Relaxed structures from a DFT study of SiMe3(OMe) adsorbed on bare W(110)

They can include metastable forms and reference structures, such as a clean host or a free molecule. Learned potentials proposed many of the starting structures, and made any amorphous part.

A slab (C4H12OSiW64), relaxed in r2SCAN+rVV10 with the first 32 atoms held:
82
Lattice="10.9511 0 0 -3.6504 10.3248 0 0 0 28" pbc="T T F"
W 0.913 1.291 5
W 3.65 1.291 5
W 6.388 1.291 5
W 9.126 1.291 5
W 0 3.872 5
W 2.738 3.872 5
W 5.476 3.872 5
W 8.213 3.872 5
W -0.913 6.453 5
W 1.825 6.453 5
W 4.563 6.453 5
W 7.301 6.453 5
W -1.825 9.034 5
W 0.913 9.034 5
W 3.65 9.034 5
W 6.388 9.034 5
W 0 0 7.235
W 2.738 0 7.235
W 5.476 0 7.235
W 8.213 0 7.235
W -0.913 2.581 7.235
W 1.825 2.581 7.235
W 4.563 2.581 7.235
W 7.301 2.581 7.235
W -1.825 5.162 7.235
W 0.913 5.162 7.235
W 3.65 5.162 7.235
W 6.388 5.162 7.235
W -2.738 7.744 7.235
W 0 7.744 7.235
W 2.738 7.744 7.235
W 5.476 7.744 7.235
W 0.909 1.292 9.482
W 3.653 1.289 9.474
W 6.39 1.291 9.474
W 9.14 1.282 9.487
W -0.001 3.871 9.476
W 2.739 3.871 9.478
W 5.476 3.873 9.479
W 8.214 3.87 9.472
W -0.914 6.455 9.473
W 1.823 6.452 9.481
W 4.561 6.453 9.479
W 7.301 6.452 9.473
W -1.838 9.043 9.484
W 0.914 9.033 9.474
W 3.65 9.036 9.477
W 6.391 9.039 9.48
W 2.76 0.01 11.611
W -0.906 2.589 11.646
W 1.841 2.592 11.631
W 4.57 2.584 11.642
W 7.293 2.578 11.629
W -1.826 5.167 11.627
W 0.914 5.172 11.639
W 3.65 5.162 11.648
W 6.387 5.153 11.642
W 0.004 7.748 11.64
W 2.731 7.742 11.649
W 5.456 7.726 11.619
W 8.21 7.726 11.63
W 1.827 10.323 11.644
W 4.551 10.308 11.627
W 0.001 0.007 11.763
H 7.427 8.088 13.879
H -0.893 3.047 13.976
O -3.544 10.146 14.059
H 2.069 2.579 14.361
H 8.855 1.9 14.638
H -2.026 8.801 14.576
C -3.116 8.861 14.554
C 9.828 2.363 14.813
H 2.69 1.099 15.089
Si 0.204 1.123 15.179
C 1.909 1.859 15.173
H 7.41 8.673 15.539
H 9.734 3.031 15.678
H 2.07 2.401 16.11
C -0.148 0.418 16.872
H 6.212 10.188 16.905
H -3.004 10.101 17.254
H -0.244 1.259 17.564

A slab (C4H12OSiW64), relaxed in r2SCAN+rVV10 with the first 32 atoms held:
82
Lattice="10.9511 0 0 -3.6504 10.3248 0 0 0 28" pbc="T T F"
W 0.913 1.291 5
W 3.65 1.291 5
W 6.388 1.291 5
W 9.126 1.291 5
W 0 3.872 5
W 2.738 3.872 5
W 5.476 3.872 5
W 8.213 3.872 5
W -0.913 6.453 5
W 1.825 6.453 5
W 4.563 6.453 5
W 7.301 6.453 5
W -1.825 9.034 5
W 0.913 9.034 5
W 3.65 9.034 5
W 6.388 9.034 5
W 0 0 7.235
W 2.738 0 7.235
W 5.476 0 7.235
W 8.213 0 7.235
W -0.913 2.581 7.235
W 1.825 2.581 7.235
W 4.563 2.581 7.235
W 7.301 2.581 7.235
W -1.825 5.162 7.235
W 0.913 5.162 7.235
W 3.65 5.162 7.235
W 6.388 5.162 7.235
W -2.738 7.744 7.235
W 0 7.744 7.235
W 2.738 7.744 7.235
W 5.476 7.744 7.235
W 0.912 1.29 9.481
W 3.652 1.288 9.476
W 6.389 1.291 9.471
W 9.124 1.292 9.479
W -0.003 3.872 9.475
W 2.741 3.875 9.481
W 5.463 3.88 9.483
W 8.214 3.871 9.471
W 1.837 6.445 9.483
W -0.912 6.453 9.47
W 4.562 6.452 9.486
W 7.298 6.456 9.476
W -1.823 9.033 9.478
W 0.912 9.034 9.472
W 3.655 9.031 9.479
W 6.388 9.035 9.479
W 0.005 0.007 11.642
W 5.479 0 11.644
W 8.212 0.017 11.63
W 1.82 2.571 11.632
W 4.56 2.565 11.621
W 7.299 2.58 11.645
W 10.033 2.583 11.642
W 6.403 5.149 11.61
W 0.894 5.154 11.617
W 9.123 5.164 11.643
W -2.719 7.747 11.624
W 0.001 7.741 11.647
W 2.721 7.757 11.613
W -0.907 10.321 11.643
W 5.477 7.75 11.68
W 3.651 5.161 11.774
H 6.171 7.207 13.777
H 4.597 8.125 13.987
O 3.574 5.183 14.074
H 2.8 3.264 14.248
H 1.631 4.59 14.521
C 5.351 7.486 14.476
C 2.654 4.25 14.696
H 6.495 4.463 14.89
Si 4.58 5.972 15.22
H 5.834 8.107 15.237
C 5.868 4.745 15.742
H 2.842 4.188 15.77
H 5.428 3.828 16.143
H 2.605 7.056 16.234
H 6.519 5.17 16.511
C 3.495 6.551 16.622
H 4.051 7.282 17.215
H 3.17 5.761 17.3

A slab (C4H12OSiW64), relaxed in r2SCAN+rVV10 with the first 32 atoms held:
82
Lattice="10.9511 0 0 -3.6504 10.3248 0 0 0 28" pbc="T T F"
W 0.913 1.291 5
W 3.65 1.291 5
W 6.388 1.291 5
W 9.126 1.291 5
W 0 3.872 5
W 2.738 3.872 5
W 5.476 3.872 5
W 8.213 3.872 5
W -0.913 6.453 5
W 1.825 6.453 5
W 4.563 6.453 5
W 7.301 6.453 5
W -1.825 9.034 5
W 0.913 9.034 5
W 3.65 9.034 5
W 6.388 9.034 5
W 0 0 7.235
W 2.738 0 7.235
W 5.476 0 7.235
W 8.213 0 7.235
W -0.913 2.581 7.235
W 1.825 2.581 7.235
W 4.563 2.581 7.235
W 7.301 2.581 7.235
W -1.825 5.162 7.235
W 0.913 5.162 7.235
W 3.65 5.162 7.235
W 6.388 5.162 7.235
W -2.738 7.744 7.235
W 0 7.744 7.235
W 2.738 7.744 7.235
W 5.476 7.744 7.235
W 0.91 1.29 9.477
W 3.652 1.291 9.475
W 6.386 1.294 9.473
W 9.125 1.29 9.479
W -0.002 3.873 9.474
W 2.742 3.871 9.481
W 5.46 3.88 9.488
W 8.213 3.871 9.475
W 1.838 6.443 9.484
W 4.561 6.449 9.48
W -0.913 6.454 9.475
W 7.301 6.451 9.476
W -1.823 9.036 9.481
W 0.914 9.032 9.473
W 3.65 9.036 9.471
W 6.39 9.034 9.479
W 8.216 0.009 11.641
W 1.804 2.566 11.621
W 7.31 2.586 11.63
W 10.032 2.578 11.647
W 0.893 5.147 11.617
W -1.826 5.163 11.644
W 6.403 5.182 11.626
W -0.005 7.738 11.64
W 2.737 7.761 11.628
W 5.496 7.763 11.618
W -0.916 10.313 11.637
W 1.825 10.318 11.626
W -0.001 0.001 11.651
W 4.554 2.571 11.654
W -2.731 7.744 11.651
W 3.657 5.165 11.759
H 4.106 2.15 13.914
H 2.5 7.191 13.917
O 3.539 5.393 14.042
H 5.568 3.075 14.427
H 4.228 7.315 14.44
C 3.309 6.732 14.517
C 4.567 2.752 14.721
H 1.308 3.195 14.669
Si 3.507 4.173 15.253
H 4.678 2.042 15.549
C 1.739 3.697 15.541
H 2.951 6.722 15.549
H 1.115 4.57 15.752
H 1.662 3.016 16.393
H 5.221 5.414 16.546
C 4.288 4.898 16.786
H 3.648 5.589 17.335
H 4.537 4.079 17.465

A slab (C4H12OSiW64), relaxed in r2SCAN+rVV10 with the first 32 atoms held:
82
Lattice="10.9511 0 0 -3.6504 10.3248 0 0 0 28" pbc="T T F"
W 0.913 1.291 5
W 3.65 1.291 5
W 6.388 1.291 5
W 9.126 1.291 5
W 0 3.872 5
W 2.738 3.872 5
W 5.476 3.872 5
W 8.213 3.872 5
W -0.913 6.453 5
W 1.825 6.453 5
W 4.563 6.453 5
W 7.301 6.453 5
W -1.825 9.034 5
W 0.913 9.034 5
W 3.65 9.034 5
W 6.388 9.034 5
W 0 0 7.235
W 2.738 0 7.235
W 5.476 0 7.235
W 8.213 0 7.235
W -0.913 2.581 7.235
W 1.825 2.581 7.235
W 4.563 2.581 7.235
W 7.301 2.581 7.235
W -1.825 5.162 7.235
W 0.913 5.162 7.235
W 3.65 5.162 7.235
W 6.388 5.162 7.235
W -2.738 7.744 7.235
W 0 7.744 7.235
W 2.738 7.744 7.235
W 5.476 7.744 7.235
W 0.91 1.292 9.474
W 3.654 1.289 9.482
W 6.374 1.299 9.487
W 9.124 1.29 9.474
W -0.001 3.873 9.474
W 2.751 3.863 9.484
W 5.473 3.867 9.48
W 8.214 3.869 9.476
W -0.91 6.454 9.481
W 1.827 6.451 9.473
W 4.563 6.454 9.473
W 7.302 6.453 9.479
W -1.826 9.035 9.478
W 0.913 9.035 9.476
W 3.649 9.036 9.472
W 6.388 9.033 9.479
W 8.222 0.004 11.629
W -0.914 2.583 11.644
W 1.803 2.571 11.612
W 7.313 2.598 11.626
W -1.818 5.164 11.649
W 0.908 5.158 11.64
W 3.654 5.18 11.63
W 6.408 5.18 11.619
W -2.738 7.744 11.648
W -0.001 7.734 11.639
W 2.738 7.739 11.627
W 5.477 7.753 11.642
W -0.929 10.313 11.631
W 1.819 10.317 11.646
W 7.294 10.323 11.642
W 4.562 2.574 11.761
H 4.428 4.816 13.882
H 1.798 9.855 13.969
O 4.46 2.759 14.058
H 2.482 0.022 14.364
H 6.662 0.668 14.629
C 4.026 4.04 14.557
H 2.936 4.094 14.581
C 5.686 0.212 14.805
H 1.881 1.494 15.121
C 2.658 0.728 15.184
Si 4.365 1.457 15.179
H 4.452 4.228 15.542
H 2.128 9.866 15.668
H 2.506 0.173 16.115
C 4.735 2.159 16.869
H 5.674 2.717 16.891
H 3.943 2.8 17.262
H 4.842 1.318 17.56

A slab (C4H12OSiW64), relaxed in r2SCAN+rVV10 with the first 32 atoms held:
82
Lattice="10.9511 0 0 -3.6504 10.3248 0 0 0 28" pbc="T T F"
W 0.913 1.291 5
W 3.65 1.291 5
W 6.388 1.291 5
W 9.126 1.291 5
W 0 3.872 5
W 2.738 3.872 5
W 5.476 3.872 5
W 8.213 3.872 5
W -0.913 6.453 5
W 1.825 6.453 5
W 4.563 6.453 5
W 7.301 6.453 5
W -1.825 9.034 5
W 0.913 9.034 5
W 3.65 9.034 5
W 6.388 9.034 5
W 0 0 7.235
W 2.738 0 7.235
W 5.476 0 7.235
W 8.213 0 7.235
W -0.913 2.581 7.235
W 1.825 2.581 7.235
W 4.563 2.581 7.235
W 7.301 2.581 7.235
W -1.825 5.162 7.235
W 0.913 5.162 7.235
W 3.65 5.162 7.235
W 6.388 5.162 7.235
W -2.738 7.744 7.235
W 0 7.744 7.235
W 2.738 7.744 7.235
W 5.476 7.744 7.235
W 0.915 1.291 9.482
W 3.646 1.292 9.48
W 6.388 1.29 9.475
W 9.125 1.291 9.476
W 0.003 3.87 9.479
W 2.737 3.87 9.479
W 5.476 3.871 9.478
W 8.213 3.873 9.476
W -0.913 6.453 9.475
W 1.824 6.453 9.476
W 4.563 6.452 9.482
W 7.302 6.454 9.48
W -1.824 9.034 9.478
W 0.913 9.034 9.474
W 3.651 9.034 9.479
W 6.389 9.036 9.481
W 5.479 0.001 11.637
W 4.577 2.586 11.628
W 7.301 2.581 11.644
W 10.024 2.581 11.624
W -1.826 5.16 11.643
W 0.912 5.174 11.63
W 3.655 5.17 11.635
W 6.39 5.163 11.644
W 0.001 7.739 11.637
W 2.737 7.747 11.643
W 5.474 7.742 11.647
W 8.212 7.735 11.638
W -0.909 10.313 11.636
W 4.557 10.322 11.637
W 7.294 10.316 11.644
W 1.825 2.585 11.68
H 1.291 2.229 13.864
H -1.048 9.853 14.338
H 2.81 3.031 14.442
H -3.553 10.133 14.374
C 1.823 2.67 14.741
H 10.015 1.197 14.808
H 4.032 0.354 14.968
H 1.224 3.52 15.075
C 10.522 0.312 15.21
C -0.596 10.278 15.247
H 6.119 9.938 15.581
H -0.44 9.442 15.934
Si 1.956 1.267 15.984
O 0.448 0.652 16.261
H 3.595 2.27 17.53
C 2.585 1.865 17.621
H 1.941 2.648 18.027
H 2.614 1.047 18.343

A slab (C4H12OSiW64), relaxed in rev-vdW-DF2 with the first 32 atoms held:
82
Lattice="10.9873 0 0 -3.6624 10.3589 0 0 0 28.0924" pbc="T T F"
W 0.916 1.295 5.016
W 3.662 1.295 5.016
W 6.409 1.295 5.016
W 9.156 1.295 5.016
W 0 3.885 5.016
W 2.747 3.885 5.016
W 5.494 3.885 5.016
W 8.24 3.885 5.016
W -0.916 6.474 5.016
W 1.831 6.474 5.016
W 4.578 6.474 5.016
W 7.325 6.474 5.016
W -1.831 9.064 5.016
W 0.916 9.064 5.016
W 3.662 9.064 5.016
W 6.409 9.064 5.016
W 0 0 7.259
W 2.747 0 7.259
W 5.494 0 7.259
W 8.24 0 7.259
W -0.916 2.59 7.259
W 1.831 2.59 7.259
W 4.578 2.59 7.259
W 7.325 2.59 7.259
W -1.831 5.179 7.259
W 0.916 5.179 7.259
W 3.662 5.179 7.259
W 6.409 5.179 7.259
W -2.747 7.77 7.259
W 0 7.77 7.259
W 2.747 7.77 7.259
W 5.494 7.77 7.259
W 0.914 1.295 9.504
W 3.663 1.295 9.503
W 6.408 1.298 9.499
W 9.155 1.294 9.506
W -0.002 3.885 9.502
W 2.751 3.885 9.51
W 5.478 3.893 9.516
W 8.24 3.884 9.502
W -0.916 6.475 9.502
W 1.844 6.464 9.511
W 4.576 6.47 9.51
W 7.326 6.473 9.504
W -1.829 9.066 9.507
W 0.916 9.062 9.499
W 3.663 9.066 9.499
W 6.41 9.063 9.506
W -0.001 0.001 11.682
W 8.243 0.008 11.674
W 1.81 2.574 11.658
W 4.568 2.579 11.679
W 7.332 2.594 11.663
W 10.066 2.587 11.68
W -1.832 5.18 11.676
W 0.898 5.163 11.651
W 6.424 5.198 11.662
W -2.74 7.769 11.682
W -0.004 7.764 11.672
W 2.747 7.787 11.654
W 5.514 7.788 11.655
W -0.918 10.348 11.67
W 1.831 10.354 11.658
W 3.671 5.181 11.792
H 4.089 2.154 13.976
H 2.512 7.215 13.958
O 3.566 5.414 14.102
H 5.588 3.033 14.489
H 4.238 7.352 14.515
C 3.316 6.756 14.578
C 4.572 2.739 14.792
H 1.3 3.312 14.778
Si 3.553 4.196 15.338
H 4.664 2.025 15.629
H 2.937 6.743 15.611
C 1.772 3.756 15.67
H 1.178 4.639 15.954
H 1.705 3.023 16.49
H 5.355 5.403 16.565
C 4.401 4.93 16.843
H 3.797 5.666 17.391
H 4.632 4.11 17.542

A slab (C4H12OSiW64), relaxed in vdW-DF2 with the first 32 atoms held:
82
Lattice="11.2424 0 0 -3.7475 10.5994 0 0 0 28.7448" pbc="T T F"
W 0.937 1.325 5.133
W 3.747 1.325 5.133
W 6.558 1.325 5.133
W 9.369 1.325 5.133
W 0 3.975 5.133
W 2.811 3.975 5.133
W 5.622 3.975 5.133
W 8.431 3.975 5.133
W -0.937 6.625 5.133
W 1.873 6.625 5.133
W 4.684 6.625 5.133
W 7.495 6.625 5.133
W -1.874 9.274 5.133
W 0.937 9.274 5.133
W 3.747 9.274 5.133
W 6.558 9.274 5.133
W 0 0 7.428
W 2.811 0 7.428
W 5.622 0 7.428
W 8.431 0 7.428
W -0.937 2.65 7.428
W 1.873 2.65 7.428
W 4.684 2.65 7.428
W 7.495 2.65 7.428
W -1.874 5.299 7.428
W 0.937 5.299 7.428
W 3.747 5.299 7.428
W 6.558 5.299 7.428
W -2.811 7.95 7.428
W 0 7.95 7.428
W 2.811 7.95 7.428
W 5.622 7.95 7.428
W 0.937 1.327 9.73
W 3.748 1.325 9.726
W 6.559 1.326 9.723
W 9.369 1.324 9.731
W -0.001 3.975 9.728
W 2.814 3.979 9.738
W 5.61 3.982 9.737
W 8.431 3.974 9.727
W -0.937 6.626 9.727
W 1.884 6.617 9.735
W 4.682 6.618 9.738
W 7.496 6.623 9.729
W -1.873 9.276 9.731
W 0.936 9.274 9.723
W 3.748 9.276 9.724
W 6.558 9.273 9.731
W 8.434 0.006 11.949
W 1.859 2.638 11.94
W 4.679 2.638 11.936
W 7.499 2.653 11.942
W 0.922 5.288 11.934
W 6.57 5.313 11.941
W -0.002 7.947 11.948
W 2.811 7.968 11.924
W 5.636 7.964 11.936
W -0.938 10.592 11.947
W 1.873 10.598 11.938
W 0 0.001 11.957
W 10.302 2.648 11.953
W -1.874 5.3 11.951
W -2.805 7.95 11.955
W 3.753 5.296 12.052
H 2.726 7.348 14.508
H 4.439 2.304 14.602
O 3.674 5.496 14.726
H 4.404 7.424 15.119
H 1.479 3.194 15.184
C 3.461 6.879 15.168
H 5.788 3.225 15.294
C 4.773 2.868 15.48
Si 3.609 4.266 15.94
C 1.827 3.679 16.101
H 3.065 6.912 16.184
H 4.811 2.152 16.309
H 1.149 4.512 16.309
H 1.732 2.957 16.919
H 5.178 5.503 17.461
C 4.22 4.989 17.58
H 3.517 5.684 18.045
H 4.375 4.166 18.284
